Relaxed point defects in Ca2Hf7O16 (R-3)

Each is one defect in a periodic cell, named by the atoms that it adds and removes. Nearby atoms may have rearranged, and its site needn't be the most stable one. Unless it was free, the lattice is the bulk crystal's, which may come from another functional.

One O vacancy (Ca6Hf21O47, charge +2), relaxed in r2SCAN:
74
Lattice="-3.1636 -1.8265 -8.785 -9.4907 -5.4794 0 -9.4907 5.4794 0" pbc="T T T"
Ca -12.647 -3.646 -8.766
Hf -15.828 -1.78 -8.782
Hf -9.462 -1.848 -8.778
Ca -6.346 -0.013 -8.78
Hf -12.676 3.629 -8.776
O -11.792 -5.798 -7.686
O -14.922 -3.306 -7.697
O -17.607 -1.765 -7.71
O -11.229 -1.841 -7.689
O -8.569 -0.299 -7.715
O -11.804 2.066 -7.723
O -8.459 -3.37 -7.639
O -5.016 -1.97 -7.647
O -14.999 -0.153 -7.65
O -9.495 1.828 -6.366
O -9.525 -5.495 -6.281
O -12.653 -3.652 -6.263
O -12.621 -0.026 -6.295
O -6.326 0.04 -6.299
Hf -11.49 -5.295 -5.776
Hf -14.661 -3.829 -5.785
Hf -18.224 -1.837 -5.815
Hf -11.807 -1.825 -5.772
Hf -8.303 0.262 -5.815
Hf -11.449 1.573 -5.814
Hf -8.504 -3.832 -5.696
Hf -5.407 -1.68 -5.704
Hf -14.57 0.04 -5.705
O -16.779 -3.295 -5.233
O -10.427 -3.318 -5.18
O -7.394 -2.151 -5.234
O -14.05 -1.884 -5.187
O -10.277 -0.263 -5.225
O -3.998 -0.267 -5.196
O -16.583 0.163 -5.234
O -13.971 2.001 -5.249
O -10.916 3.556 -5.239
O -18.134 -1.5 -3.703
O -8.059 0.004 -3.689
O -11.766 1.488 -3.692
O -11.281 -5.39 -3.605
O -11.825 -1.579 -3.594
O -5.365 1.506 -3.615
O -8.608 -3.952 -3.493
O -5.463 -1.536 -3.514
O -14.414 0.015 -3.517
Hf -10.664 3.477 -3.06
Hf -13.837 -2.015 -2.957
Hf -7.486 -2.033 -2.976
Hf -16.662 0.011 -2.995
Hf -10.333 -0.014 -3.027
Hf -3.975 -0.002 -2.977
Hf -13.838 2.017 -3.015
Hf -7.454 2.002 -3.044
Hf -10.66 -3.436 -2.942
O -9.476 1.832 -2.619
O -12.631 3.636 -2.555
O -15.85 -1.839 -2.518
O -9.49 -1.789 -2.475
O -15.82 1.817 -2.487
O -12.665 -3.641 -2.425
O -17.216 -0.025 -1.065
O -4.508 -0.046 -1.058
O -10.879 0.072 -1.085
O -7.196 1.496 -1.114
O -13.541 1.586 -1.084
O -10.382 3.936 -1.126
O -10.412 -3.912 -1.01
O -7.203 -1.585 -1.035
O -13.586 -1.511 -1.04
Ca -12.645 3.643 -0.124
Ca -15.834 -1.829 -0.049
Ca -15.803 1.817 -0.012
Ca -9.486 1.843 -0.041

One Hf vacancy (Ca6Hf20O48, charge -4), loosely relaxed in r2SCAN:
74
Lattice="-3.1636 -1.8265 -8.785 -9.4907 -5.4794 0 -9.4907 5.4794 0" pbc="T T T"
Hf -12.692 -7.229 -8.779
Ca -6.331 -3.644 -8.78
Hf -15.832 -1.799 -8.776
Ca -9.51 -5.472 -8.749
O -8.577 -3.421 -7.78
O -14.988 -3.323 -7.675
O -4.977 -1.959 -7.678
O -17.642 -1.77 -7.725
O -11.271 -1.729 -7.708
O -14.891 -0.256 -7.721
O -8.571 -0.306 -7.73
O -11.778 2.033 -7.71
O -11.613 -5.882 -7.598
O -9.47 1.801 -6.382
O -12.659 -3.65 -6.307
O -12.656 -0.021 -6.255
O -6.305 -0.002 -6.341
O -18.939 -0.012 -6.21
O -15.834 1.792 -6.238
Hf -14.639 -3.882 -5.763
Hf -8.367 -3.835 -5.771
Hf -18.164 -1.836 -5.762
Hf -5.529 -1.827 -5.769
Hf -14.631 0.184 -5.755
Hf -8.278 0.201 -5.795
Hf -11.472 1.599 -5.778
Hf -11.418 -5.202 -5.682
Hf -11.791 -1.841 -5.719
O -10.367 -3.283 -5.443
O -7.715 -1.844 -5.27
O -16.786 -3.355 -5.218
O -14.065 -1.923 -5.174
O -16.591 -0.4 -5.232
O -10.284 -0.23 -5.206
O -4.014 -0.244 -5.229
O -13.59 2.161 -5.209
O -10.795 3.519 -5.213
O -8.262 -3.937 -3.746
O -12.005 -1.257 -3.661
O -11.391 -5.55 -3.65
O -5.519 -1.654 -3.618
O -18.156 -1.588 -3.584
O -8.04 0.068 -3.639
O -14.519 0.158 -3.618
O -5.424 1.423 -3.649
O -11.722 1.569 -3.59
Hf -13.765 -2.053 -3.005
Hf -7.589 -2.064 -3.026
Hf -10.357 -0.108 -3.018
Hf -16.604 0.008 -3.029
Hf -3.919 0.041 -3.027
Hf -7.502 2.024 -3.034
Hf -13.859 2.072 -3.007
Hf -10.722 3.457 -3.026
O -15.788 -1.849 -2.561
O -9.467 -1.776 -2.492
O -9.492 1.783 -2.509
O -12.761 -3.638 -2.445
O -3.205 -1.83 -2.439
O -6.319 -3.645 -2.301
O -13.601 -1.481 -1.062
O -7.259 -1.522 -1.066
O -17.227 -0.071 -1.103
O -10.899 -0.01 -1.06
O -4.549 -0.043 -1.083
O -13.504 1.573 -1.069
O -7.189 1.574 -1.092
O -10.401 3.94 -1.088
O -10.412 -3.818 -0.661
Ca -12.583 -3.624 -0.114
Ca -9.554 -1.836 -0.113
Hf -6.325 -0.016 -0.009
Ca -9.487 1.84 -0.006
Ca -6.354 3.648 -0.015

One Hf vacancy (Ca6Hf20O48, charge -3, atomic moments summing to 0.8 μB), loosely relaxed in r2SCAN:
74
Lattice="-3.1636 -1.8265 -8.785 -9.4907 -5.4794 0 -9.4907 5.4794 0" pbc="T T T"
Ca -9.502 -5.461 -8.77
Hf -15.835 -1.797 -8.775
Hf -12.616 3.568 -8.745
O -8.58 -3.422 -7.781
O -14.98 -3.332 -7.682
O -4.946 -1.891 -7.708
O -17.642 -1.779 -7.729
O -11.281 -1.739 -7.713
O -14.89 -0.255 -7.729
O -8.571 -0.298 -7.729
O -11.772 2.029 -7.707
O -11.716 -5.86 -7.641
O -9.48 1.798 -6.372
O -12.659 -3.647 -6.311
O -18.971 -0.019 -6.254
O -12.65 -0.018 -6.266
O -6.307 0 -6.335
O -15.826 1.809 -6.268
Hf -14.641 -3.875 -5.76
Hf -8.369 -3.845 -5.781
Hf -18.169 -1.836 -5.773
Hf -5.526 -1.82 -5.77
Hf -14.63 0.19 -5.769
Hf -8.281 0.198 -5.786
Hf -11.427 -5.193 -5.671
Hf -11.794 -1.842 -5.712
Hf -11.469 1.58 -5.743
O -10.37 -3.29 -5.44
O -7.716 -1.851 -5.268
O -16.791 -3.359 -5.209
O -14.057 -1.918 -5.178
O -16.603 -0.382 -5.248
O -10.285 -0.238 -5.196
O -4.015 -0.234 -5.217
O -13.587 2.161 -5.216
O -10.812 3.525 -5.222
O -8.274 -3.943 -3.75
O -12 -1.266 -3.651
O -11.381 -5.536 -3.649
O -5.521 -1.654 -3.625
O -18.161 -1.582 -3.592
O -8.054 0.055 -3.624
O -14.516 0.15 -3.626
O -5.399 1.445 -3.634
O -11.716 1.555 -3.598
Hf -16.603 0.004 -3.052
Hf -13.76 -2.067 -2.999
Hf -7.595 -2.071 -3.026
Hf -10.35 -0.125 -3.007
Hf -3.911 0.045 -3.018
Hf -7.504 2.026 -3.029
Hf -13.863 2.068 -3.008
Hf -10.722 3.451 -3.049
O -15.789 -1.846 -2.56
O -9.478 -1.805 -2.451
O -3.197 -1.833 -2.451
O -9.498 1.789 -2.514
O -12.722 -3.642 -2.404
O -6.325 -3.652 -2.316
O -13.603 -1.485 -1.058
O -7.246 -1.522 -1.071
O -17.232 -0.076 -1.107
O -10.89 0.003 -1.051
O -4.55 -0.048 -1.079
O -13.512 1.573 -1.07
O -7.194 1.574 -1.087
O -10.398 3.943 -1.093
O -10.38 -3.774 -0.64
Ca -12.675 -3.605 -0.079
Ca -9.495 -1.71 -0.072
Ca -3.183 -1.819 -0.001
Hf -6.323 -0.018 -0.012
Ca -9.49 1.812 -0.015
Ca -6.321 3.635 -0.021

One interstitial O atom (Ca6Hf21O49, charge -2), loosely relaxed in r2SCAN:
76
Lattice="-3.1636 -1.8265 -8.785 -9.4907 -5.4794 0 -9.4907 5.4794 0" pbc="T T T"
Ca -6.365 -3.638 -8.772
Hf -15.81 -1.829 -8.773
Ca -9.482 1.785 -8.769
Hf -3.161 -1.82 -8.719
O -11.601 -5.526 -7.943
O -5.21 -1.79 -7.948
O -11.652 1.852 -7.935
O -14.964 -3.399 -7.685
O -8.631 -3.419 -7.727
O -17.6 -1.781 -7.676
O -11.295 -1.792 -7.724
O -14.882 -0.308 -7.68
O -8.552 -0.288 -7.726
O -3.154 -1.819 -6.568
O -12.631 -3.682 -6.287
O -6.313 -3.603 -6.282
O -9.527 1.816 -6.287
O -9.544 -5.484 -6.217
O -6.298 -0.053 -6.214
O -12.627 0.039 -6.213
Hf -11.598 -5.506 -5.935
Hf -5.211 -1.808 -5.936
Hf -11.624 1.845 -5.93
Hf -8.363 -3.833 -5.759
Hf -11.794 -1.813 -5.76
Hf -8.321 0.149 -5.767
Hf -14.661 -3.853 -5.74
Hf -18.153 -1.816 -5.732
Hf -14.642 0.191 -5.733
O -16.76 -3.328 -5.188
O -10.383 -3.225 -5.165
O -14.05 -1.894 -5.184
O -7.88 -1.902 -5.171
O -10.255 -0.359 -5.168
O -16.645 -0.252 -5.183
O -4.057 -0.1 -5.085
O -13.688 2.01 -5.09
O -10.712 3.565 -5.074
O -11.3 -5.41 -3.607
O -8.529 -4.008 -3.578
O -11.862 -1.566 -3.58
O -5.484 -1.614 -3.636
O -8.08 0.093 -3.59
O -11.695 1.528 -3.596
O -18.113 -1.588 -3.531
O -14.461 0.045 -3.529
O -5.38 1.546 -3.539
Hf -7.503 -2.02 -3.082
Hf -10.323 -0.007 -3.073
Hf -10.645 -3.467 -3.048
Hf -13.844 -2.028 -2.993
Hf -16.638 -0.012 -2.967
Hf -3.956 0.013 -2.998
Hf -13.838 2.04 -2.996
Hf -7.489 2.041 -3.001
Hf -10.662 3.433 -2.971
O -15.817 -1.829 -2.466
O -9.492 -1.823 -2.541
O -3.168 -1.824 -2.499
O -12.644 -3.642 -2.437
O -6.337 -3.641 -2.442
O -9.486 1.806 -2.447
O -10.312 -3.951 -1.103
O -13.579 -1.529 -1.055
O -7.241 -1.471 -1.134
O -10.901 -0.049 -1.101
O -4.568 -0.035 -1.08
O -7.181 1.544 -1.08
O -13.518 1.56 -1.054
O -17.195 -0.031 -1.044
O -10.395 3.958 -1.05
Ca -9.458 -1.807 -0.054
Ca -6.301 -3.625 -0.02
Hf -6.336 -0.01 -0.011
Ca -9.477 1.779 -0.016
Ca -3.203 1.838 -0.015

One interstitial Ca atom (Ca7Hf21O48, charge +2), loosely relaxed in r2SCAN:
76
Lattice="-3.1636 -1.8265 -8.785 -9.4907 -5.4794 0 -9.4907 5.4794 0" pbc="T T T"
Ca -12.661 -3.632 -8.751
Hf -9.503 -1.793 -8.758
Hf -3.161 -1.824 -8.773
Ca -12.642 -0.014 -8.774
Ca -6.352 0.02 -8.772
Ca -9.498 1.807 -8.779
O -11.74 -5.768 -7.709
O -14.893 -3.483 -7.745
O -17.506 -1.875 -7.655
O -11.296 -1.776 -7.699
O -4.959 -1.785 -7.715
O -8.563 -0.272 -7.709
O -11.811 2.1 -7.704
O -8.683 -3.311 -7.629
O -14.882 -0.438 -7.631
Ca -16.963 0.23 -7.636
O -12.64 -3.655 -6.283
O -6.369 -3.674 -6.317
O -18.935 0.015 -6.284
O -12.643 0.014 -6.261
O -6.324 -0.009 -6.252
O -9.516 1.825 -6.326
Hf -11.459 -5.281 -5.765
Hf -14.64 -3.887 -5.764
Hf -11.855 -1.8 -5.762
Hf -5.52 -1.835 -5.768
Hf -8.302 0.232 -5.774
Hf -11.496 1.625 -5.769
Hf -18.196 -1.866 -5.722
Hf -14.579 0.21 -5.696
Hf -8.474 -3.693 -5.608
O -16.79 -3.347 -5.186
O -10.456 -3.298 -5.166
O -14.031 -1.901 -5.185
O -7.715 -1.855 -5.163
O -16.628 -0.268 -5.21
O -3.983 -0.258 -5.209
O -10.307 -0.246 -5.183
O -13.627 2.147 -5.171
O -10.874 3.591 -5.194
O -11.275 -5.386 -3.607
O -18.157 -1.575 -3.597
O -11.843 -1.57 -3.574
O -5.499 -1.568 -3.589
O -14.423 0.073 -3.568
O -8.1 0.085 -3.575
O -11.707 1.514 -3.587
O -5.376 1.507 -3.612
O -8.559 -3.971 -3.549
Hf -3.995 0.001 -3.05
Hf -10.686 -3.434 -2.958
Hf -13.847 -2.058 -3.034
Hf -7.502 -1.971 -2.985
Hf -16.632 -0.03 -3.048
Hf -10.286 -0.006 -3.046
Hf -13.812 2.042 -2.981
Hf -7.5 2.036 -2.995
Hf -10.673 3.447 -3.034
O -12.673 -3.661 -2.459
O -6.339 -3.649 -2.496
O -15.819 -1.824 -2.518
O -9.491 -1.818 -2.539
O -3.158 -1.807 -2.517
O -9.5 1.836 -2.471
O -13.586 -1.593 -1.069
O -10.808 -0.057 -1.076
O -17.219 -0.021 -1.1
O -4.559 -0.021 -1.094
O -7.208 1.582 -1.06
O -10.402 3.997 -1.11
O -10.367 -3.892 -1.045
O -7.273 -1.538 -1.048
O -13.498 1.556 -1.024
Ca -6.696 -3.653 -0.204
Ca -2.991 -1.465 -0.203
Hf -12.539 -0.196 -0.081

One interstitial Ca atom (Ca7Hf21O48, charge +1, atomic moments summing to 0.6 μB), loosely relaxed in r2SCAN:
76
Lattice="-3.1636 -1.8265 -8.785 -9.4907 -5.4794 0 -9.4907 5.4794 0" pbc="T T T"
Hf -12.656 -7.297 -8.772
Ca -15.838 -5.458 -8.765
Ca -12.666 -3.628 -8.756
Hf -9.506 -1.809 -8.753
Ca -12.64 -0.02 -8.766
O -11.771 -5.764 -7.683
O -14.885 -3.505 -7.744
O -17.516 -1.897 -7.674
O -11.302 -1.76 -7.693
O -4.951 -1.749 -7.712
O -8.559 -0.272 -7.715
Ca -16.977 0.216 -7.688
O -11.822 2.095 -7.707
O -8.715 -3.327 -7.624
O -14.889 -0.497 -7.607
O -15.825 1.809 -6.555
O -12.633 -3.645 -6.284
O -18.937 0.006 -6.298
O -9.523 1.82 -6.331
O -12.662 0.014 -6.241
O -6.32 -0.018 -6.236
Hf -14.632 -3.897 -5.758
Hf -5.561 -1.884 -5.756
Hf -8.299 0.23 -5.779
Hf -11.502 1.621 -5.769
Hf -11.449 -5.262 -5.743
Hf -18.203 -1.871 -5.731
Hf -11.85 -1.8 -5.75
Hf -14.615 0.251 -5.692
Hf -8.368 -3.738 -5.567
O -16.649 -0.262 -5.251
O -16.784 -3.343 -5.197
O -10.435 -3.317 -5.155
O -14.031 -1.907 -5.172
O -7.749 -1.84 -5.202
O -10.313 -0.245 -5.188
O -3.983 -0.238 -5.188
O -13.613 2.166 -5.188
O -10.878 3.596 -5.197
O -11.269 -5.395 -3.594
O -18.157 -1.581 -3.611
O -11.84 -1.565 -3.567
O -5.506 -1.551 -3.575
O -14.412 0.075 -3.56
O -8.104 0.091 -3.587
O -11.694 1.517 -3.6
O -5.388 1.51 -3.599
O -8.592 -3.997 -3.495
Hf -16.604 0.04 -3.053
Hf -10.679 -3.427 -2.966
Hf -13.855 -2.059 -3.036
Hf -7.479 -2.027 -3.009
Hf -10.27 -0.006 -3.049
Hf -3.996 -0.001 -3.048
Hf -13.845 2.044 -2.991
Hf -7.5 2.049 -2.997
Hf -10.676 3.442 -3.036
O -9.478 -1.819 -2.561
O -12.673 -3.663 -2.472
O -15.826 -1.797 -2.531
O -3.167 -1.812 -2.527
O -9.499 1.838 -2.455
O -6.312 -3.639 -2.314
O -13.584 -1.61 -1.067
O -7.297 -1.516 -1.059
O -10.79 -0.075 -1.074
O -17.223 -0.014 -1.09
O -4.563 -0.017 -1.09
O -13.42 1.524 -1.055
O -7.204 1.592 -1.063
O -10.405 4.001 -1.11
O -10.368 -3.88 -1.044
Ca -2.987 -1.436 -0.193
Ca -6.74 -3.621 -0.12
Hf -12.53 -0.202 -0.085
Ca -6.336 3.641 -0.009

One interstitial Hf atom (Ca6Hf22O48, charge +4), loosely relaxed in r2SCAN:
76
Lattice="-3.1636 -1.8265 -8.785 -9.4907 -5.4794 0 -9.4907 5.4794 0" pbc="T T T"
Hf -12.628 3.637 -8.759
Ca -12.627 -3.64 -8.735
Ca -6.339 0.012 -8.743
O -8.504 -3.52 -7.751
O -11.671 -5.807 -7.68
O -14.9 -3.43 -7.728
O -4.94 -1.845 -7.678
O -8.536 -0.353 -7.677
O -11.772 2.09 -7.702
O -11.19 -1.834 -7.639
O -17.471 -1.738 -7.621
O -14.974 -0.36 -7.617
Hf -16.904 0.185 -7.425
O -9.483 1.832 -6.371
O -12.641 -3.676 -6.297
O -12.64 0.018 -6.304
O -6.283 0 -6.267
O -18.793 0.07 -6.229
O -15.938 1.695 -6.222
Hf -11.46 -5.311 -5.758
Hf -5.498 -1.839 -5.758
Hf -8.274 0.252 -5.774
Hf -11.461 1.621 -5.771
Hf -14.616 -3.894 -5.75
Hf -18.176 -1.895 -5.651
Hf -11.879 -1.793 -5.747
Hf -8.639 -3.459 -5.622
Hf -14.519 0.177 -5.596
O -16.481 -0.543 -5.304
O -16.793 -3.38 -5.164
O -13.98 -1.895 -5.165
O -7.665 -1.795 -5.19
O -3.958 -0.291 -5.209
O -10.298 -0.226 -5.178
O -10.838 3.588 -5.186
O -10.536 -3.294 -5.129
O -13.645 2.127 -5.118
O -8.504 -3.981 -3.67
O -11.269 -5.386 -3.589
O -18.143 -1.558 -3.587
O -5.469 -1.571 -3.57
O -8.077 0.067 -3.567
O -11.71 1.511 -3.557
O -5.34 1.505 -3.62
O -11.833 -1.557 -3.548
O -14.398 0.075 -3.508
Hf -16.637 -0.043 -3.061
Hf -13.832 -2.059 -3.008
Hf -7.476 -1.958 -2.978
Hf -10.272 -0.016 -3.041
Hf -3.971 0.008 -3.042
Hf -7.471 2.015 -2.993
Hf -13.816 2.082 -2.957
Hf -10.657 3.439 -3.009
Hf -10.696 -3.451 -2.907
O -9.473 -1.843 -2.554
O -6.329 -3.654 -2.504
O -15.811 -1.838 -2.515
O -3.142 -1.812 -2.502
O -9.469 1.831 -2.489
O -12.662 -3.649 -2.411
O -17.222 -0.03 -1.138
O -10.789 -0.022 -1.054
O -4.547 -0.006 -1.103
O -10.365 3.973 -1.095
O -10.347 -3.895 -1.006
O -13.604 -1.549 -1.041
O -7.264 -1.538 -1.049
O -7.188 1.55 -1.046
O -13.607 1.76 -0.751
Ca -6.679 -3.646 -0.255
Ca -2.991 -1.444 -0.243
Hf -12.504 -0.21 -0.094
Hf -6.316 0.033 -0.015
Ca -9.429 1.843 -0.01
Ca -6.359 3.621 -0.017

One interstitial Hf atom (Ca6Hf22O48, charge +3, atomic moments summing to 0.9 μB), loosely relaxed in r2SCAN:
76
Lattice="-3.1636 -1.8265 -8.785 -9.4907 -5.4794 0 -9.4907 5.4794 0" pbc="T T T"
Ca -15.819 -5.458 -8.767
Ca -12.649 -3.634 -8.753
Hf -9.464 -1.829 -8.764
Ca -12.593 0.003 -8.783
Hf -12.64 3.657 -8.756
O -8.531 -3.514 -7.789
O -11.735 -5.76 -7.7
O -14.887 -3.461 -7.742
O -11.228 -1.811 -7.669
O -4.936 -1.763 -7.699
O -8.532 -0.34 -7.682
O -11.796 2.101 -7.679
O -17.436 -1.817 -7.592
O -14.954 -0.435 -7.57
Hf -16.914 0.156 -7.433
O -15.793 1.756 -6.4
O -9.493 1.811 -6.359
O -12.641 -3.656 -6.275
O -18.892 -0.032 -6.344
O -12.627 0.007 -6.28
O -6.296 0.003 -6.242
Hf -11.449 -5.283 -5.769
Hf -14.624 -3.885 -5.754
Hf -11.829 -1.815 -5.752
Hf -5.494 -1.833 -5.767
Hf -8.279 0.215 -5.768
Hf -11.47 1.616 -5.756
Hf -18.222 -1.909 -5.66
Hf -8.45 -3.701 -5.584
Hf -14.506 0.215 -5.612
O -16.616 -0.257 -5.254
O -16.793 -3.356 -5.168
O -10.451 -3.333 -5.182
O -14.015 -1.884 -5.167
O -7.648 -1.87 -5.189
O -3.96 -0.27 -5.208
O -10.297 -0.226 -5.167
O -10.85 3.57 -5.172
O -13.627 2.135 -5.111
O -11.264 -5.397 -3.602
O -18.147 -1.554 -3.592
O -11.826 -1.57 -3.572
O -5.471 -1.571 -3.569
O -8.076 0.063 -3.578
O -5.35 1.507 -3.617
O -8.553 -3.983 -3.532
O -14.407 0.085 -3.517
O -11.713 1.511 -3.537
Hf -10.665 -3.443 -2.954
Hf -13.828 -2.06 -3.021
Hf -7.498 -1.965 -2.991
Hf -16.639 -0.03 -3.01
Hf -10.278 -0.006 -3.035
Hf -3.969 0.006 -3.047
Hf -7.462 2.011 -2.985
Hf -10.662 3.446 -2.995
Hf -13.818 2.082 -2.927
O -6.333 -3.645 -2.49
O -15.809 -1.835 -2.519
O -9.487 -1.815 -2.526
O -3.144 -1.804 -2.49
O -9.463 1.834 -2.486
O -12.653 -3.651 -2.448
O -13.595 -1.558 -1.055
O -7.279 -1.52 -1.059
O -17.194 -0.037 -1.084
O -10.803 -0.007 -1.053
O -4.549 0.016 -1.106
O -10.374 3.971 -1.078
O -10.348 -3.903 -1.044
O -7.174 1.548 -1.047
O -13.6 1.728 -0.808
Ca -6.692 -3.602 -0.218
Ca -3.015 -1.426 -0.198
Hf -12.521 -0.197 -0.07
Ca -6.345 3.61 -0.007

O in place of one Ca atom (Ca5Hf21O49, charge -2), loosely relaxed in r2SCAN:
75
Lattice="-3.1636 -1.8265 -8.785 -9.4907 -5.4794 0 -9.4907 5.4794 0" pbc="T T T"
Ca -12.662 -3.629 -8.771
Hf -15.835 -1.892 -8.781
Hf -9.556 -1.805 -8.774
Ca -6.347 -0.119 -8.77
Ca -12.778 0.014 -8.772
Hf -12.565 -7.178 -8.677
O -11.617 -5.687 -7.71
O -14.96 -3.52 -7.737
O -17.617 -1.803 -7.707
O -11.392 -1.748 -7.72
O -8.601 -0.285 -7.7
O -11.811 2.125 -7.676
O -8.872 -3.314 -7.593
O -4.739 -1.581 -7.56
O -14.89 -0.562 -7.584
O -12.661 -3.655 -6.351
O -6.35 -3.632 -6.276
O -9.526 1.823 -6.296
O -18.977 -0.009 -6.198
O -12.691 0.015 -6.227
O -6.368 -0.032 -6.222
Hf -14.663 -3.892 -5.784
Hf -8.331 -3.84 -5.776
Hf -18.177 -1.831 -5.767
Hf -11.896 -1.814 -5.769
Hf -5.512 -1.834 -5.766
Hf -14.699 0.203 -5.788
Hf -8.335 0.198 -5.765
Hf -11.523 1.614 -5.751
Hf -11.463 -5.236 -5.73
O -16.779 -3.351 -5.224
O -14.031 -1.95 -5.173
O -7.805 -1.891 -5.176
O -16.65 -0.254 -5.18
O -10.348 -0.268 -5.191
O -3.981 -0.182 -5.162
O -13.617 2.161 -5.184
O -10.916 3.576 -5.17
O -10.508 -3.334 -5.148
O -18.136 -1.638 -3.673
O -11.208 -5.415 -3.566
O -8.549 -3.989 -3.574
O -11.873 -1.575 -3.564
O -5.584 -1.496 -3.64
O -14.477 0.037 -3.609
O -8.146 0.092 -3.584
O -11.739 1.449 -3.603
O -5.423 1.53 -3.583
Hf -10.672 -3.449 -2.997
Hf -13.874 -2.069 -2.994
Hf -7.532 -2.013 -3.024
Hf -16.616 0.017 -2.984
Hf -10.34 -0.015 -3.011
Hf -4.063 -0.025 -2.991
Hf -13.794 1.997 -3.014
Hf -7.547 2.056 -3.003
Hf -10.713 3.482 -3.002
O -3.227 -1.826 -2.701
O -12.66 -3.688 -2.487
O -6.312 -3.604 -2.533
O -15.857 -1.819 -2.5
O -9.515 -1.83 -2.537
O -9.556 1.822 -2.495
O -9.576 4.173 -1.406
O -13.527 1.341 -1.182
O -10.343 -3.91 -1.06
O -7.296 -1.515 -1.087
O -10.87 -0.072 -1.07
O -4.733 0.056 -1.148
O -7.295 1.614 -1.054
O -13.62 -1.65 -1.039
O -17.009 0.098 -1.002
O -10.898 3.669 -0.863
Ca -15.688 1.891 -0.013
Ca -6.358 3.665 -0.005

O in place of one Ca atom (Ca5Hf21O49, charge -4), loosely relaxed in r2SCAN:
75
Lattice="-3.1636 -1.8265 -8.785 -9.4907 -5.4794 0 -9.4907 5.4794 0" pbc="T T T"
Ca -9.355 -5.381 -8.678
O -11.563 -5.758 -7.784
O -14.984 -3.545 -7.788
O -17.623 -1.771 -7.785
O -11.387 -1.664 -7.79
O -8.557 -0.254 -7.777
O -11.79 2.058 -7.789
O -8.926 -3.273 -7.607
O -4.719 -1.6 -7.619
O -14.842 -0.592 -7.635
O -6.344 -3.652 -6.815
O -12.638 -3.656 -6.518
O -9.497 1.832 -6.376
O -9.423 -5.441 -6.214
O -6.332 -0.074 -6.238
O -12.719 0.033 -6.232
Hf -14.736 0.318 -5.852
Hf -11.446 -5.237 -5.828
Hf -14.623 -3.915 -5.84
Hf -8.179 -3.829 -5.819
Hf -5.562 -1.956 -5.848
Hf -18.16 -1.82 -5.818
Hf -11.894 -1.813 -5.838
Hf -8.307 0.21 -5.831
Hf -11.499 1.621 -5.829
O -16.751 -3.342 -5.299
O -7.854 -1.86 -5.287
O -16.602 -0.377 -5.301
O -10.336 -0.262 -5.282
O -13.521 2.245 -5.311
O -10.88 3.602 -5.287
O -10.553 -3.336 -5.2
O -13.961 -2.008 -5.211
O -3.942 -0.131 -5.2
O -6.333 -3.647 -4.448
O -18.172 -1.659 -3.696
O -8.157 0.139 -3.679
O -11.66 1.494 -3.7
O -11.222 -5.427 -3.632
O -8.611 -4.062 -3.603
O -11.831 -1.557 -3.611
O -5.551 -1.434 -3.643
O -14.341 0.017 -3.648
O -5.413 1.519 -3.621
Hf -10.651 -3.45 -3.075
Hf -13.845 -2.056 -3.062
Hf -7.426 -2.126 -3.107
Hf -10.296 -0.016 -3.086
Hf -16.542 0.126 -3.091
Hf -13.911 2.006 -3.106
Hf -7.525 2.076 -3.069
Hf -10.71 3.463 -3.058
Hf -4.016 -0.031 -3.043
O -15.829 -1.772 -2.657
O -9.44 -1.844 -2.676
O -12.708 3.618 -2.699
O -12.637 -3.679 -2.538
O -9.534 1.82 -2.454
O -6.297 -3.606 -2.122
O -13.387 1.309 -1.313
O -7.31 -1.404 -1.188
O -17.172 -0.082 -1.172
O -4.69 0.067 -1.183
O -10.315 4.066 -1.222
O -10.326 -3.867 -1.114
O -13.627 -1.653 -1.088
O -10.833 -0.138 -1.139
O -7.231 1.683 -1.119
Ca -15.837 -1.807 -0.089
Ca -9.467 -1.825 -0.094
Hf -12.645 -0.057 -0.07
Hf -18.944 0.017 -0.068
Hf -6.373 0.039 -0.056
Ca -3.16 1.714 -0.039
Ca -9.611 1.889 -0.045

O in place of one Ca atom (Ca5Hf21O49, charge -1, atomic moments summing to 0.8 μB), loosely relaxed in r2SCAN:
75
Lattice="-3.1636 -1.8265 -8.785 -9.4907 -5.4794 0 -9.4907 5.4794 0" pbc="T T T"
Ca -12.643 -3.624 -8.775
Hf -9.516 -1.808 -8.776
Ca -6.336 -0.112 -8.77
Ca -12.694 -0.143 -8.709
Hf -12.5 -7.098 -8.622
O -11.821 2.093 -7.756
O -11.559 -5.627 -7.712
O -14.954 -3.512 -7.734
O -17.623 -1.783 -7.725
O -11.343 -1.774 -7.697
O -8.585 -0.276 -7.704
O -8.832 -3.321 -7.607
O -4.74 -1.619 -7.597
O -14.883 -0.582 -7.581
O -12.652 -3.64 -6.339
O -6.337 -3.642 -6.259
O -12.682 0.001 -6.26
O -9.515 1.836 -6.306
O -18.962 0.007 -6.177
O -6.354 -0.028 -6.219
Hf -14.654 -3.884 -5.786
Hf -8.314 -3.824 -5.779
Hf -18.142 -1.813 -5.787
Hf -5.496 -1.837 -5.776
Hf -14.685 0.194 -5.792
Hf -8.325 0.204 -5.77
Hf -11.522 1.592 -5.815
Hf -11.445 -5.192 -5.709
Hf -11.875 -1.808 -5.746
O -16.775 -3.329 -5.206
O -14.011 -1.942 -5.158
O -7.789 -1.877 -5.177
O -16.637 -0.286 -5.175
O -10.34 -0.256 -5.2
O -3.975 -0.18 -5.175
O -13.587 2.163 -5.201
O -10.923 3.575 -5.221
O -10.494 -3.321 -5.141
O -11.211 -5.409 -3.6
O -8.529 -3.969 -3.586
O -18.189 -1.603 -3.609
O -11.854 -1.553 -3.555
O -5.557 -1.546 -3.636
O -14.469 0.065 -3.617
O -8.159 0.116 -3.579
O -11.698 1.492 -3.646
O -5.41 1.528 -3.576
Hf -10.764 3.41 -3.167
Hf -10.649 -3.443 -2.984
Hf -13.856 -2.061 -2.992
Hf -7.517 -2.022 -3.019
Hf -16.625 0.01 -3.013
Hf -10.317 0 -3.008
Hf -4.044 -0.009 -2.998
Hf -13.821 2.014 -3.018
Hf -7.546 2.066 -2.99
O -3.206 -1.812 -2.685
O -12.636 -3.682 -2.488
O -6.323 -3.627 -2.462
O -15.843 -1.814 -2.52
O -9.498 -1.818 -2.546
O -9.555 1.873 -2.436
O -10.329 4.308 -1.265
O -13.491 1.368 -1.193
O -7.276 -1.499 -1.093
O -10.847 -0.074 -1.07
O -17.165 -0.01 -1.066
O -4.692 0.051 -1.143
O -10.292 -3.889 -1.049
O -13.614 -1.64 -1.042
O -7.28 1.611 -1.047
O -11.1 3.334 -0.756
Ca -6.147 -3.541 -0.008
Hf -12.658 -0.06 -0.011
Ca -6.338 3.648 -0.01
